Relaxed surfaces of SrYO (C2/m)

Miller indices refer to the conventional cell with roughly a = 25.1 Å, b = 4.0 Å, c = 7.9 Å, beta = 91.9°. A slab's termination, or an adsorbate's site, needn't be the most stable one. Unless it was free, the lattice is the bulk crystal's, which may come from another functional.

A (100) slab with Y4O4 beyond the crystal's formula (O8Sr4Y8, net moment 3.7 μB), relaxed in r2SCAN+rVV10:
20
Lattice="3.9716 0 0 0 7.8409 0 0 0 29.9946" pbc="T T F"
Y 0 0.784 7.723
Y 0 4.703 7.754
O 1.986 0.785 8.701
O 1.986 4.702 8.74
O 0 2.735 8.755
O 0 6.672 8.756
Y 1.986 2.729 9.822
Y 1.986 6.676 9.819
Sr 0 0.735 13.103
Sr 1.986 4.705 13.314
Sr 1.986 2.275 16.68
Sr 0 6.245 16.891
Y 1.986 0.304 20.175
Y 1.986 4.251 20.173
O 0 0.308 21.238
O 0 4.245 21.239
O 1.986 2.278 21.255
O 1.986 6.195 21.293
Y 0 2.277 22.241
Y 0 6.195 22.272

A (100) slab with Sr4 beyond the crystal's formula (O4Sr8Y4, net moment 3.1 μB), relaxed in r2SCAN+rVV10:
16
Lattice="3.9716 0 0 0 7.8409 0 0 0 31.6551" pbc="T T F"
Sr 0 0.623 7.855
Sr 1.986 4.579 7.886
Sr 1.986 2.273 11.263
Sr 0 6.21 11.45
Y 1.986 0.325 14.774
Y 1.986 4.266 14.8
O 0 0.326 15.79
O 1.986 2.287 15.834
O 0 4.262 15.821
O 1.986 6.224 15.865
Y 0 2.284 16.856
Y 0 6.225 16.882
Sr 1.986 0.339 20.205
Sr 0 4.276 20.392
Sr 0 1.97 23.77
Sr 1.986 5.926 23.8

A (100) slab with Sr6 beyond the crystal's formula (O8Sr14Y8, net moment 2.9 μB), relaxed in r2SCAN+rVV10:
30
Lattice="3.9716 0 0 0 15.6818 0 0 0 31.6551" pbc="T T F"
Sr 0 0.926 7.87
Sr 1.986 12.794 7.974
Sr 1.986 4.802 8.054
Sr 1.986 10.109 11.112
Sr 1.986 2.314 11.298
Sr 0 6.179 11.532
Sr 0 14.039 11.468
Y 1.986 8.167 14.742
Y 1.986 0.307 14.789
Y 1.986 4.267 14.807
Y 1.986 12.118 14.808
O 0 0.313 15.803
O 1.986 2.282 15.825
O 0 4.268 15.83
O 0 8.177 15.761
O 1.986 10.13 15.817
O 0 12.101 15.838
O 1.986 6.237 15.852
O 1.986 14.054 15.894
Y 0 2.282 16.848
Y 0 10.114 16.847
Y 0 6.242 16.866
Y 0 14.064 16.913
Sr 1.986 0.371 20.123
Sr 1.986 8.192 20.187
Sr 0 4.235 20.357
Sr 0 12.123 20.543
Sr 0 1.748 23.601
Sr 0 9.437 23.681
Sr 1.986 5.624 23.785

A (100) slab with Sr4 beyond the crystal's formula (O8Sr12Y8, net moment 3.6 μB), relaxed in r2SCAN+rVV10:
28
Lattice="3.9716 0 0 0 15.6818 0 0 0 31.6551" pbc="T T F"
Sr 0 0.801 7.969
Sr 1.986 12.768 8.017
Sr 1.986 10.125 11.172
Sr 1.986 2.267 11.301
Sr 0 6.192 11.49
Sr 0 14.027 11.506
Y 1.986 8.163 14.736
Y 1.986 0.317 14.804
Y 1.986 4.258 14.788
Y 1.986 12.12 14.816
O 0 8.17 15.746
O 0 0.321 15.822
O 1.986 2.286 15.849
O 0 4.263 15.807
O 1.986 6.228 15.834
O 1.986 10.125 15.815
O 0 12.106 15.84
O 1.986 14.062 15.909
Y 0 10.111 16.839
Y 0 2.292 16.867
Y 0 6.233 16.851
Y 0 14.068 16.92
Sr 1.986 8.205 20.149
Sr 1.986 0.357 20.165
Sr 0 4.283 20.354
Sr 0 12.106 20.484
Sr 0 9.463 23.638
Sr 1.986 5.748 23.686
